Relaxed point defects in La2Si2O7 (P-1)

Each is one defect in a periodic cell, named by the atoms that it adds and removes. Nearby atoms may have rearranged, and its site needn't be the most stable one. Unless it was free, the lattice is the bulk crystal's, which may come from another functional.

Zr in place of one La atom (La15O56Si16Zr, charge +1), loosely relaxed in r2SCAN:
88
Lattice="6.691 -6.8692 0.002 6.9499 6.8785 -0.0353 0.4012 1.5871 12.4097" pbc="T T T"
O 11.644 0.744 0.178
O 4.72 0.767 0.194
O 6.902 4.725 0.539
O 9.478 2.23 0.558
O 2.621 2.356 0.556
O 6.836 -2.203 0.717
Si 8.066 5.756 1.039
Si 7.918 -1.073 1.202
Si 3.911 1.731 1.286
Si 10.824 1.71 1.266
La 4.649 -1.482 1.647
La 11.468 -1.527 1.661
O 7.125 0.216 1.697
O 0.442 0.125 1.817
La 7.299 -4.362 1.884
La 7.442 2.575 1.864
O 4.822 -4.024 1.986
O 4.896 2.813 1.992
O 9.083 4.9 2.006
O 8.913 -1.741 2.351
O 3.502 0.65 2.428
O 10.56 0.615 2.433
O 6.489 4.551 3.555
O 6.76 -2.284 3.815
O 6.749 -5.291 4.218
O 4.349 -1.209 4.179
O 6.785 1.55 4.157
O 9.095 2.833 4.174
O 10.836 -1.39 4.284
La 8.733 5.4 4.315
O 8.981 -3.802 4.354
Zr 8.732 -1.663 4.462
La 4.492 1.457 4.47
La 11.288 1.504 4.466
Si 5.498 4.737 4.831
Si 5.546 -2.052 4.89
Si 8.111 1.827 4.998
Si 8.004 -4.884 5.122
O 8.945 0.419 5.261
O 2.262 0.699 5.472
O 4.958 -3.356 5.626
O 5.102 3.441 5.679
O 6.38 5.763 5.799
O 6.377 -1.133 5.98
O 7.81 2.542 6.474
O 7.562 -4.203 6.565
O 8.996 -1.977 6.564
O 9.146 4.892 6.645
O 11.683 0.858 6.839
O 4.894 0.831 6.879
Si 5.972 6.47 7.244
Si 5.885 -0.384 7.35
Si 8.521 -3.215 7.502
Si 8.672 3.586 7.458
La 2.706 0.067 7.916
La 9.521 0.1 7.932
La 5.364 -3.869 8.046
La 5.498 2.943 8.028
O 9.901 2.726 8.068
O 3.056 2.792 8.09
O 7.269 6.947 8.06
O 7.15 0.153 8.188
O 5.056 5.492 8.164
O 4.974 -1.365 8.27
O 7.564 -2.821 8.75
O 7.676 3.907 8.709
O 3.63 1.02 9.925
O 10.374 1.024 9.982
O 4.956 -3.269 10.342
O 5.111 3.586 10.314
O 9.097 -1.156 10.415
O 9.231 5.728 10.352
La 6.681 5.923 10.425
La 6.568 -0.959 10.49
O 13.547 1.487 10.469
O 6.766 1.452 10.645
La 2.604 3.2 10.67
La 9.406 3.194 10.681
Si 10.07 -0.07 11.144
Si 3.257 -0.046 11.087
Si 5.976 -4.139 11.285
Si 6.098 2.74 11.317
O 7.154 -3.112 11.773
O 11.414 -0.655 11.804
O 4.566 -0.622 11.828
O 7.262 3.794 11.776
O 2.431 0.916 12.173
O 9.321 0.825 12.325

Zr in place of one La atom (La15O56Si16Zr, charge -1), loosely relaxed in r2SCAN:
88
Lattice="6.691 -6.8692 0.002 6.9499 6.8785 -0.0353 0.4012 1.5871 12.4097" pbc="T T T"
O 11.699 0.774 0.179
O 4.864 0.697 0.283
O 2.688 2.233 0.391
O 9.483 2.274 0.498
O 6.741 -2.185 0.592
O 6.913 4.669 0.598
Si 7.908 -1.158 1.126
Si 8.045 5.728 1.122
Si 10.805 1.712 1.224
Si 3.946 1.703 1.253
La 4.633 -1.507 1.719
La 11.498 -1.537 1.721
La 7.362 -4.379 1.943
O 4.822 -4.043 1.93
O 7.25 0.088 1.882
La 7.437 2.496 1.931
O 4.916 2.828 1.923
O 8.934 -2.034 2.049
O 0.397 0.054 1.961
O 9.115 4.883 2.033
O 10.431 0.631 2.373
O 3.519 0.685 2.442
O 6.356 -2.389 3.594
O 6.507 4.472 3.569
O 8.865 -3.968 4.207
O 8.975 2.871 4.153
O 6.612 -5.29 4.28
O 11.015 -1.164 4.266
O 4.202 -1.132 4.309
O 6.756 1.467 4.296
La 8.558 -1.524 4.448
La 8.686 5.399 4.355
La 11.212 1.496 4.464
La 4.356 1.521 4.628
Si 5.536 4.789 4.838
Si 5.384 -2.099 4.869
Si 8.054 1.924 5.122
Si 7.895 -4.879 5.179
O 2.097 0.636 5.478
O 9.031 0.671 5.542
O 4.801 -3.367 5.661
O 5.035 3.53 5.669
O 6.499 5.714 5.836
O 6.383 -1.264 5.913
O 7.506 -4.047 6.542
O 7.69 2.716 6.529
O 9.09 -1.986 6.738
O 9.15 4.92 6.682
O 11.78 0.836 6.816
O 5.097 0.777 6.911
Si 6.106 6.493 7.239
Si 6.015 -0.485 7.33
O 3.133 2.298 7.294
Si 8.648 3.637 7.523
Si 8.848 -3.309 7.689
La 9.649 -0.026 7.924
La 2.776 0.051 7.896
La 5.487 -3.933 8.025
O 7.371 7.038 8.042
O 9.903 2.778 8.088
O 7.313 -0.117 8.205
La 5.245 3.023 8.153
O 5.232 5.551 8.231
O 5.081 -1.437 8.269
O 7.718 3.996 8.816
O 7.749 -3.248 8.958
O 10.335 1.035 9.974
O 3.311 1.498 10.016
O 9.257 5.958 10.293
O 5.022 -3.189 10.385
O 13.331 1.395 10.422
O 6.44 1.519 10.365
La 6.695 5.934 10.432
La 6.503 -0.97 10.491
O 4.946 3.729 10.52
O 9.118 -1.205 10.551
La 9.452 3.277 10.603
Zr 2.646 3.529 10.582
Si 3.158 0.252 11.088
Si 10.057 -0.008 11.172
Si 6.022 -4.157 11.258
Si 6.022 2.753 11.298
O 7.32 -3.234 11.654
O 4.529 -0.34 11.707
O 7.291 3.693 11.72
O 11.394 -0.533 11.871
O 9.166 0.93 12.206
O 2.319 0.998 12.274

Zr in place of one La atom (La15O56Si16Zr, charge -3, atomic moments summing to 1.4 μB), loosely relaxed in r2SCAN:
88
Lattice="6.691 -6.8692 0.002 6.9499 6.8785 -0.0353 0.4012 1.5871 12.4097" pbc="T T T"
O 11.672 0.791 0.182
O 4.898 0.725 0.292
O 2.707 2.276 0.484
O 9.49 2.318 0.512
O 6.814 -2.116 0.631
O 6.945 4.656 0.574
Si 8.101 5.717 1.044
Si 7.968 -1.089 1.181
Si 10.808 1.747 1.226
Si 3.978 1.713 1.278
La 4.667 -1.494 1.695
La 11.518 -1.497 1.719
O 0.436 0.078 1.793
La 7.356 -4.372 1.851
O 4.814 -4.001 1.921
O 7.272 0.149 1.916
La 7.446 2.533 1.931
O 4.938 2.841 1.96
O 9.113 4.89 2.045
O 8.982 -1.956 2.123
O 3.582 0.663 2.445
O 10.45 0.671 2.385
O 6.324 -2.372 3.596
O 6.501 4.517 3.579
O 6.571 -5.442 4.063
O 8.79 -4.042 4.112
O 8.931 2.843 4.14
O 4.182 -1.088 4.303
O 11.003 -1.148 4.273
O 6.694 1.488 4.322
La 8.693 5.369 4.38
La 8.534 -1.621 4.537
La 11.189 1.477 4.493
La 4.28 1.538 4.623
Si 5.334 -2.088 4.855
Si 5.523 4.81 4.851
Si 7.774 -4.958 5.052
Si 8.012 1.908 5.128
O 2.037 0.613 5.429
O 8.978 0.655 5.546
O 4.655 -3.338 5.592
O 4.999 3.547 5.664
O 6.326 -1.281 5.923
O 6.487 5.723 5.856
O 7.191 -4.146 6.286
O 7.662 2.737 6.518
O 9.129 4.933 6.72
O 9.042 -1.964 6.756
O 11.726 0.815 6.824
O 5.011 0.774 6.879
Si 5.945 -0.475 7.32
O 3.012 2.389 7.267
Si 6.063 6.491 7.261
Si 8.63 3.635 7.535
La 5.57 -3.907 7.932
La 2.701 0.136 7.907
Si 9.1 -3.102 7.961
La 9.626 0.004 8.012
O 9.867 2.746 8.081
O 7.311 7.069 8.075
O 7.236 -0.032 8.162
La 5.245 2.96 8.197
O 5.225 5.523 8.244
O 5.036 -1.43 8.262
O 7.695 3.966 8.829
O 7.694 -3.196 8.858
O 3.643 1.209 9.889
O 10.44 1.098 10.031
O 5.076 -3.265 10.335
O 9.293 5.855 10.306
La 6.691 5.892 10.443
La 6.582 -1.01 10.494
O 6.665 1.479 10.512
O 5.104 3.698 10.492
O 8.992 -0.946 10.623
O 13.441 1.336 10.583
La 9.507 3.3 10.605
Zr 2.721 3.682 10.611
Si 3.289 0.127 11.044
Si 10.076 0.085 11.231
Si 6.062 -4.168 11.286
Si 6.133 2.739 11.334
O 7.276 -3.173 11.743
O 4.597 -0.505 11.767
O 7.358 3.724 11.791
O 11.386 -0.557 11.897
O 2.46 0.913 12.221
O 9.299 1.053 12.328

Zr in place of one La atom (La15O56Si16Zr, charge -2, atomic moments summing to 0.7 μB), loosely relaxed in r2SCAN:
88
Lattice="6.691 -6.8692 0.002 6.9499 6.8785 -0.0353 0.4012 1.5871 12.4097" pbc="T T T"
O 4.773 0.694 0.148
O 11.708 0.682 0.218
O 2.688 2.259 0.544
O 6.822 -2.174 0.624
O 9.515 2.165 0.563
O 6.869 4.749 0.577
Si 8.078 5.732 1.065
Si 7.925 -1.087 1.174
Si 3.972 1.627 1.272
Si 10.85 1.637 1.285
La 4.702 -1.595 1.709
La 11.368 -1.633 1.736
O 7.163 0.21 1.702
La 7.502 2.559 1.943
La 7.37 -4.355 1.957
O 4.824 -4.085 1.989
O 0.575 0.078 1.969
O 4.972 2.714 1.958
O 9.094 4.827 1.979
O 8.907 -1.865 2.222
O 3.649 0.485 2.372
O 10.565 0.559 2.455
O 6.497 -2.353 3.635
O 2.378 2.691 3.586
O 6.495 4.533 3.579
O 9.088 2.976 4.134
O 4.216 -1.246 4.245
O 6.869 1.583 4.236
O 6.743 -5.266 4.347
O 10.84 -1.471 4.3
La 8.685 5.603 4.261
La 4.467 1.457 4.43
Zr 8.704 -2.146 4.512
La 11.334 1.491 4.513
Si 5.466 -2.089 4.869
Si 5.501 4.705 4.859
Si 8.07 -4.595 5.103
Si 8.179 1.991 5.067
O 2.306 0.86 5.441
O 9.135 0.761 5.539
O 4.946 -3.372 5.699
O 5.132 3.403 5.709
O 6.362 5.758 5.823
O 6.301 -1.124 5.914
O 7.767 2.809 6.469
O 8.859 -1.892 6.697
O 9.132 5.079 6.685
O 4.829 0.819 6.88
O 11.709 0.855 6.909
O 7.56 -4.507 6.953
Si 5.845 -0.391 7.309
Si 5.925 6.417 7.284
Si 8.49 -3.239 7.532
Si 8.679 3.759 7.488
La 2.538 0.336 7.82
La 9.481 0.121 7.853
La 5.545 2.902 8.038
La 5.388 -3.881 8.088
O 7.102 0.239 8.106
O 3.122 2.912 8.149
O 9.894 2.865 8.08
O 4.968 5.426 8.128
O 7.196 6.791 8.177
O 5.053 -1.392 8.303
O 7.585 -2.811 8.849
O 7.678 3.981 8.763
O 3.566 1.041 9.918
O 10.383 1.051 9.953
O 5.154 3.614 10.33
O 4.953 -3.262 10.417
O 9.074 -1.117 10.441
O 13.518 1.483 10.444
O 9.204 5.719 10.427
La 6.559 -0.969 10.458
La 6.683 5.89 10.469
O 6.791 1.48 10.552
La 9.41 3.214 10.665
La 2.638 3.254 10.668
Si 3.236 -0.027 11.091
Si 10.059 -0.021 11.125
Si 5.996 -4.154 11.311
Si 6.139 2.732 11.304
O 7.185 -3.14 11.777
O 4.564 -0.589 11.806
O 11.38 -0.636 11.805
O 7.295 3.776 11.796
O 2.393 0.923 12.177
O 9.301 0.894 12.281

Zr in place of one La atom (La15O56Si16Zr, atomic moments summing to 0.8 μB), loosely relaxed in r2SCAN:
88
Lattice="6.691 -6.8692 0.002 6.9499 6.8785 -0.0353 0.4012 1.5871 12.4097" pbc="T T T"
O 4.734 0.75 0.179
O 11.621 0.74 0.156
O 9.47 2.256 0.535
O 2.623 2.32 0.56
O 6.899 4.727 0.57
O 6.835 -2.196 0.664
Si 8.066 5.766 1.061
Si 7.925 -1.086 1.184
Si 10.806 1.709 1.242
Si 3.923 1.703 1.278
La 4.698 -1.507 1.707
La 11.442 -1.535 1.696
O 7.142 0.199 1.714
O 0.446 0.14 1.833
La 7.442 2.565 1.885
La 7.324 -4.315 1.953
O 4.818 -4.049 1.967
O 4.904 2.794 1.981
O 9.082 4.907 2.022
O 8.897 -1.818 2.298
O 3.539 0.617 2.421
O 10.487 0.62 2.397
O 6.553 -2.348 3.641
O 6.488 4.532 3.572
O 8.917 -3.887 4.244
O 4.276 -1.187 4.246
O 6.774 1.545 4.193
O 9.056 2.867 4.163
O 6.705 -5.372 4.267
O 10.926 -1.237 4.296
La 8.722 5.415 4.338
Zr 8.688 -1.611 4.465
La 4.453 1.486 4.455
La 11.245 1.465 4.455
Si 5.496 -2.088 4.848
Si 5.498 4.77 4.845
Si 8.089 1.88 5.034
Si 7.979 -4.897 5.116
O 8.971 0.539 5.394
O 2.257 0.706 5.507
O 4.915 -3.379 5.623
O 5.035 3.476 5.671
O 6.444 5.71 5.849
O 6.402 -1.205 5.929
O 7.563 -4.167 6.546
O 7.745 2.657 6.471
O 9.052 -1.953 6.622
O 9.182 4.919 6.678
O 4.945 0.823 6.835
O 11.734 0.84 6.842
Si 5.926 -0.407 7.291
Si 6.028 6.466 7.265
Si 8.538 -3.207 7.498
Si 8.672 3.618 7.473
La 2.75 0.082 7.918
La 9.552 0.074 7.918
La 5.373 -3.859 8.007
O 9.889 2.715 8.045
La 5.502 2.963 8.021
O 7.182 0.131 8.14
O 3.059 2.764 8.08
O 7.318 6.956 8.082
O 5.005 -1.366 8.23
O 5.113 5.497 8.196
O 7.692 3.927 8.738
O 7.574 -2.845 8.758
O 3.643 1.016 9.947
O 10.395 1.019 9.979
O 4.958 -3.268 10.322
O 5.106 3.589 10.308
O 9.1 -1.162 10.431
O 9.252 5.72 10.373
La 6.693 5.915 10.448
La 6.578 -0.952 10.486
O 13.547 1.479 10.482
O 6.765 1.461 10.598
La 2.594 3.196 10.676
La 9.397 3.174 10.675
Si 10.077 -0.068 11.142
Si 3.27 -0.049 11.114
Si 5.973 -4.136 11.277
Si 6.1 2.738 11.3
O 7.146 -3.108 11.766
O 11.412 -0.653 11.821
O 7.262 3.785 11.78
O 4.581 -0.617 11.854
O 2.417 0.911 12.178
O 9.313 0.848 12.301

Te in place of one Si atom (La16O56Si15Te, charge +2), loosely relaxed in r2SCAN:
88
Lattice="6.691 -6.8692 0.002 6.9499 6.8785 -0.0353 0.4012 1.5871 12.4097" pbc="T T T"
O 11.65 0.711 0.175
O 4.794 0.717 0.311
O 6.571 -2.378 0.55
O 9.486 2.27 0.525
O 6.877 4.751 0.548
O 2.642 2.274 0.558
Te 7.752 -0.996 0.722
Si 8.025 5.793 1.049
Si 10.771 1.636 1.252
Si 3.911 1.677 1.339
La 11.435 -1.58 1.636
La 4.414 -1.669 1.765
O 0.401 0.148 1.832
O 8.836 -1.957 1.9
O 7.116 0.252 1.865
La 7.33 -4.381 1.981
La 7.495 2.751 1.958
O 8.988 4.9 2.048
O 4.773 -4.161 2.052
O 4.881 2.774 2.052
O 10.337 0.537 2.36
O 3.465 0.584 2.455
O 6.485 4.533 3.545
O 6.342 -2.332 3.59
O 8.846 -3.879 4.129
O 9.031 2.997 4.131
O 10.96 -1.174 4.219
O 6.852 1.509 4.225
O 6.718 -5.427 4.309
O 4.136 -1.188 4.307
La 8.527 -1.405 4.368
La 11.265 1.48 4.419
La 8.63 5.534 4.4
La 4.469 1.455 4.451
Si 5.471 4.78 4.797
Si 5.367 -2.081 4.877
Si 7.988 -4.856 5.109
Si 8.123 2.018 5.06
O 2.285 0.788 5.548
O 9.072 0.756 5.493
O 4.944 3.485 5.58
O 4.882 -3.394 5.666
O 6.32 -1.158 5.909
O 6.42 5.646 5.867
O 7.585 -4.064 6.508
O 7.713 2.795 6.471
O 9.033 -1.86 6.719
O 9.166 5.006 6.712
O 11.705 0.803 6.793
O 4.903 0.852 6.856
Si 5.874 -0.381 7.312
Si 5.998 6.452 7.255
Si 8.538 -3.154 7.534
Si 8.681 3.696 7.498
La 2.725 0.152 7.92
La 9.516 0.168 7.871
La 5.498 3.038 7.913
La 5.386 -3.971 7.988
O 7.276 7.021 8.044
O 3.057 2.813 8.113
O 9.893 2.775 8.053
O 5 -1.387 8.247
O 7.094 0.2 8.208
O 5.137 5.474 8.233
O 7.549 -2.875 8.798
O 7.722 3.944 8.795
O 10.66 0.988 9.815
O 3.638 1.024 9.968
O 5.048 -3.321 10.33
O 5.341 3.211 10.288
La 6.485 -1.161 10.381
O 9.087 -1.06 10.412
O 9.246 5.735 10.367
La 6.757 5.889 10.388
O 13.649 1.413 10.551
La 9.55 3.304 10.622
La 2.664 3.186 10.7
Si 10.261 -0.082 10.945
Si 3.266 -0.045 11.117
Si 6.044 -4.205 11.31
O 7.171 1.278 11.406
Si 6.244 2.68 11.513
O 11.46 -0.794 11.72
O 7.204 -3.15 11.765
O 4.555 -0.677 11.827
O 7.343 3.812 11.869
O 9.644 1.033 12.097
O 2.464 0.906 12.228

Te in place of one Si atom (La16O56Si15Te), loosely relaxed in r2SCAN:
88
Lattice="6.691 -6.8692 0.002 6.9499 6.8785 -0.0353 0.4012 1.5871 12.4097" pbc="T T T"
O 4.837 0.716 0.206
O 11.644 0.709 0.189
O 6.701 -2.053 0.494
O 2.684 2.285 0.545
O 9.471 2.292 0.529
O 6.837 4.832 0.54
Si 8.018 5.855 1.024
Te 7.678 -0.589 1.164
Si 10.763 1.653 1.241
Si 3.96 1.639 1.282
La 11.317 -1.585 1.619
La 4.52 -1.674 1.77
O 0.466 0.257 1.78
La 7.362 -4.278 1.932
La 7.483 2.838 1.91
O 4.8 -4.162 2.007
O 4.935 2.732 2.007
O 8.942 4.926 2.023
O 8.819 -1.819 2.067
O 3.512 0.554 2.408
O 10.323 0.582 2.376
O 6.44 -0.41 2.633
O 6.472 4.566 3.497
O 6.315 -2.789 3.821
O 8.874 -3.927 4.069
O 10.943 -1.196 4.248
O 6.966 1.69 4.154
O 9.153 3.08 4.151
O 4.143 -1.321 4.31
O 6.812 -5.608 4.353
La 8.455 -1.478 4.437
La 4.66 1.311 4.37
La 11.355 1.472 4.423
La 8.629 5.584 4.37
Si 5.467 4.744 4.776
Si 5.315 -2.241 4.964
Si 8.231 2.087 5.044
Si 8.065 -4.906 5.08
O 2.415 0.782 5.537
O 9.113 0.775 5.457
O 4.988 3.416 5.539
O 6.44 5.606 5.841
O 4.772 -3.451 5.869
O 6.277 -1.209 5.886
O 7.614 -4.1 6.463
O 7.762 2.803 6.469
O 9.045 -1.901 6.734
O 9.172 5.024 6.718
O 4.958 0.839 6.845
O 11.73 0.787 6.766
Si 6.025 6.434 7.214
Si 5.894 -0.42 7.303
Si 8.525 -3.198 7.525
Si 8.679 3.723 7.516
La 2.772 0.142 7.928
La 9.565 0.13 7.87
La 5.492 3.021 7.942
O 7.281 7.029 8.025
La 5.38 -4.035 8.135
O 7.18 0.116 8.103
O 3.051 2.774 8.102
O 9.858 2.797 8.134
O 5.147 5.458 8.166
O 5.001 -1.365 8.266
O 7.53 -2.917 8.779
O 7.667 4.005 8.763
O 10.743 0.922 9.775
O 3.666 1.034 9.963
O 9.16 -1.111 10.27
O 5.116 3.551 10.285
O 4.96 -3.275 10.38
La 6.562 -0.926 10.437
O 9.225 5.753 10.366
La 6.703 5.955 10.381
O 13.644 1.547 10.516
O 6.88 1.507 10.626
La 2.614 3.218 10.667
La 9.413 3.176 10.653
Si 10.213 -0.067 10.96
Si 3.27 -0.043 11.107
Si 6.007 -4.108 11.33
Si 6.132 2.766 11.288
O 7.152 -3.038 11.805
O 11.439 -0.751 11.754
O 4.56 -0.655 11.829
O 7.265 3.843 11.793
O 9.495 0.972 11.99
O 2.447 0.929 12.188

Te in place of one Si atom (La16O56Si15Te, charge -2), loosely relaxed in r2SCAN:
88
Lattice="6.691 -6.8692 0.002 6.9499 6.8785 -0.0353 0.4012 1.5871 12.4097" pbc="T T T"
O 4.489 0.841 0.011
O 11.559 0.816 0.226
O 2.5 2.344 0.508
O 6.88 4.746 0.525
O 9.41 2.356 0.599
O 6.759 -1.938 0.872
Si 8.015 5.803 1.056
Si 3.8 1.729 1.248
Si 10.725 1.759 1.31
La 4.494 -1.477 1.683
La 11.388 -1.502 1.694
O 0.365 0.232 1.667
Te 7.77 -0.53 1.84
La 7.294 2.691 1.876
O 4.797 2.82 1.942
La 7.337 -4.22 1.961
O 4.757 -4.045 2.065
O 9.192 -2.112 2.134
O 5.931 0.357 2.147
O 8.942 4.935 2.098
O 3.31 0.67 2.381
O 10.363 0.652 2.442
O 6.547 4.464 3.519
O 6.494 -2.607 3.759
O 9.015 -4.09 4.172
O 6.961 1.612 4.23
O 6.805 -5.542 4.278
O 4.289 -1.24 4.283
O 11.128 -1.122 4.326
La 4.626 1.333 4.316
O 9.196 2.966 4.268
La 11.363 1.497 4.446
La 8.774 5.367 4.414
La 8.736 -1.701 4.49
Si 5.603 4.738 4.815
Si 5.475 -2.162 4.925
Si 1.391 1.838 5.099
Si 8.238 1.96 5.11
O 9.153 0.671 5.511
O 2.353 0.608 5.581
O 5.047 3.435 5.558
O 4.881 -3.395 5.77
O 6.639 5.619 5.804
O 6.423 -1.22 5.926
O 7.62 -4.189 6.455
O 7.764 2.693 6.532
O 11.877 0.795 6.749
O 9.099 -2.025 6.831
O 9.276 4.848 6.784
O 5.052 0.797 6.872
Si 6.134 6.405 7.185
Si 5.99 -0.463 7.347
Si 8.544 -3.343 7.551
Si 8.697 3.583 7.583
La 9.697 -0.011 7.848
O 5.179 5.344 7.924
La 2.863 0.014 7.952
La 5.495 2.964 8.016
La 5.362 -3.961 8.109
O 3.069 2.604 8.058
O 7.345 6.932 8.107
O 5.015 -1.427 8.212
O 7.274 0.014 8.193
O 9.843 2.61 8.205
O 7.542 -3.092 8.795
O 7.701 3.953 8.809
O 11.198 0.488 9.648
O 3.609 1.037 9.979
O 9.318 -1.331 10.154
O 5.01 3.852 10.247
O 11.762 3.423 10.307
O 6.474 1.692 10.366
O 9.259 5.736 10.401
La 6.63 6.08 10.443
La 6.945 -0.569 10.704
La 2.492 3.128 10.703
La 9.313 3.226 10.731
O 6.799 -5.248 10.757
Si 10.248 -0.142 10.828
Si 3.328 -0.073 11.121
O 9.097 0.932 11.207
Si 5.909 2.918 11.228
Si 5.941 -4.023 11.371
O 7.006 -2.857 11.802
O 4.692 -0.625 11.768
O 7.132 3.813 11.833
O 11.322 -0.595 11.93
O 2.53 0.834 12.269

Te in place of one Si atom (La16O56Si15Te, charge -4), loosely relaxed in r2SCAN:
88
Lattice="6.691 -6.8692 0.002 6.9499 6.8785 -0.0353 0.4012 1.5871 12.4097" pbc="T T T"
O 4.815 0.738 0.074
O 11.583 0.893 0.223
O 2.817 2.416 0.449
O 9.435 2.472 0.405
O 6.888 -2.067 0.608
O 6.945 4.856 0.693
Si 1.262 -1.045 1.051
Si 7.976 -0.959 1.15
Si 4.093 1.769 1.187
Si 10.689 1.878 1.245
O 0.883 0.471 1.25
La 4.725 -1.476 1.626
O 7.131 0.295 1.661
O 5.094 2.859 1.827
La 7.542 -4.17 1.892
La 11.479 -1.332 1.864
O 4.652 -3.876 1.999
La 7.474 2.622 1.982
O 2.16 -1.859 2.144
O 8.968 -1.72 2.171
O 3.728 0.635 2.27
O 10.034 0.857 2.315
O 12.531 0.502 2.98
O 6.531 -2.479 3.642
O 9.268 -3.915 3.67
O 6.512 4.503 3.756
O 4.346 -1.189 4.079
O 8.907 2.793 4.217
Te 7.082 -6.015 4.349
O 6.673 1.486 4.277
O 10.979 -1.123 4.427
La 11.016 1.445 4.432
La 4.217 1.462 4.441
La 8.965 5.214 4.523
La 8.724 -2.065 4.689
Si 5.473 -2.101 4.8
Si 5.471 4.769 4.955
Si 7.953 1.83 5.146
O 4.743 -3.31 5.583
O 8.912 0.601 5.606
O 4.74 3.483 5.598
O 2.568 0.408 5.654
O 6.316 -1.148 5.873
O 6.265 5.368 6.293
O 7.587 2.702 6.533
O 7.492 -3.691 6.589
O 11.706 0.845 6.892
O 9.127 4.865 6.854
O 5.058 0.956 6.967
O 9.386 -1.973 7.122
Si 5.932 -0.369 7.286
Si 6.002 6.533 7.433
Si 8.541 3.581 7.585
Si 8.506 -3.192 7.725
La 5.421 -3.796 7.911
La 2.777 0.109 7.872
La 5.296 3.227 7.924
La 9.592 0.152 8.033
O 7.243 -0.025 8.146
O 9.771 2.682 8.125
O 7.312 7.116 8.147
O 5.007 -1.387 8.156
O 2.916 2.609 8.269
O 5.149 5.738 8.574
O 7.556 3.918 8.821
O 7.595 -2.886 9.046
O 3.849 0.899 9.942
O 10.515 1.078 10.038
O 5 -3.353 10.269
O 5.064 3.539 10.26
O 9.346 5.631 10.264
O 9.195 -1.101 10.495
La 6.714 -0.925 10.474
O 6.965 1.549 10.572
La 6.745 6.015 10.567
O 13.73 1.543 10.741
La 9.388 3.165 10.679
La 2.548 2.991 10.828
Si 3.444 -0.228 11.017
Si 10.159 0.001 11.195
Si 6.155 2.777 11.206
Si 5.997 -4.052 11.358
O 7.235 3.895 11.726
O 7.122 -2.95 11.792
O 4.733 -0.807 11.773
O 11.488 -0.519 11.918
O 2.634 0.67 12.12
O 9.332 0.999 12.245

Te in place of one Si atom (La16O56Si15Te, charge -3, atomic moments summing to 0.7 μB), loosely relaxed in r2SCAN:
88
Lattice="6.691 -6.8692 0.002 6.9499 6.8785 -0.0353 0.4012 1.5871 12.4097" pbc="T T T"
O 4.739 0.692 0.108
O 11.644 0.748 0.172
O 2.743 2.325 0.401
O 6.84 4.865 0.494
O 6.537 -2.329 0.604
O 9.508 2.307 0.575
Si 7.977 5.924 1.005
Si 3.943 1.632 1.234
Si 10.79 1.632 1.283
La 11.187 -1.644 1.541
Te 7.521 -0.211 1.607
La 4.527 -1.741 1.735
O 0.437 0.327 1.749
La 7.508 -4.122 1.879
O 4.997 2.678 1.913
La 7.464 2.919 1.88
O 8.922 4.994 1.991
O 4.793 -4.201 2.112
O 9.314 -2.448 2.3
O 10.398 0.532 2.402
O 3.281 0.69 2.373
O 5.811 -0.046 2.616
O 6.515 4.574 3.549
O 6.371 -2.619 3.713
O 6.979 1.716 4.164
O 9.174 3.098 4.151
O 8.857 -3.995 4.263
La 8.653 -1.553 4.282
O 4.125 -1.319 4.345
La 4.643 1.297 4.265
La 8.655 5.592 4.348
O 11.059 -1.073 4.38
La 11.394 1.469 4.409
O 6.801 -5.712 4.486
Si 5.52 4.767 4.817
Si 5.391 -2.169 4.915
Si 8.261 2.082 5.027
Si 8.044 -4.993 5.197
O 9.169 0.799 5.457
O 4.985 3.431 5.521
O 2.413 0.699 5.612
O 4.906 -3.423 5.8
O 6.334 -1.156 5.857
O 6.503 5.542 5.936
O 7.776 2.787 6.458
O 7.592 -4.198 6.586
O 9.046 -1.931 6.729
O 9.209 4.983 6.707
O 11.801 0.82 6.815
O 5.005 0.857 6.85
Si 5.945 -0.409 7.289
Si 6.065 6.444 7.251
Si 8.54 -3.216 7.535
Si 8.692 3.699 7.509
La 9.571 0.108 7.841
La 2.835 0.086 7.911
La 5.514 3.022 7.891
La 5.385 -3.937 8.12
O 7.222 0.118 8.1
O 3.091 2.773 8.087
O 9.881 2.786 8.107
O 7.356 6.956 8.05
O 5.017 -1.379 8.199
O 5.133 5.507 8.199
O 7.665 3.976 8.737
O 7.574 -2.916 8.805
O 10.509 1.002 9.825
O 3.657 1.021 9.942
O 5.142 3.529 10.221
O 9.217 5.738 10.343
O 4.935 -3.232 10.385
O 9.101 -1.093 10.369
O 13.471 1.516 10.408
La 6.712 5.925 10.373
O 6.915 1.538 10.587
La 2.653 3.228 10.635
La 6.611 -0.903 10.658
La 9.39 3.075 10.752
Si 3.219 -0.033 11.09
Si 10.13 -0.018 11.053
Si 5.978 -4.116 11.294
Si 6.13 2.757 11.278
O 11.445 -0.746 11.638
O 7.204 -3.139 11.728
O 7.231 3.881 11.746
O 4.492 -0.639 11.825
O 2.37 0.968 12.119
O 9.57 0.981 12.194
